Relaxed point defects in Tm5Pd2Bi (I4/mcm)

Each is one defect in a periodic cell, named by the atoms that it adds and removes. Nearby atoms may have rearranged, and its site needn't be the most stable one. Unless it was free, the lattice is the bulk crystal's, which may come from another functional.

One interstitial H atom (Bi2HPd4Tm10), relaxed in r2SCAN with the lattice free:
17
Lattice="-7.5353 0 0 0 -7.5353 -0.0001 3.7677 3.7675 7.0162" pbc="T T T"
Pd -2.729 -6.489 0.023
Tm -3.775 -3.768 0.006
Pd -4.821 -1.046 0.023
Tm -0.007 0 0.006
Tm -1.168 -4.928 1.944
Tm -6.382 -2.607 1.944
Tm -4.947 -6.363 1.977
Tm -2.602 -1.172 1.977
Bi -3.775 -3.768 3.514
H -3.775 0 3.514
Bi -0.007 0 3.514
Tm -1.168 -2.607 5.085
Tm 2.588 -1.172 5.051
Tm -2.602 1.172 5.052
Tm 1.154 2.607 5.085
Pd -2.729 -1.046 7.006
Pd 2.714 1.046 7.006
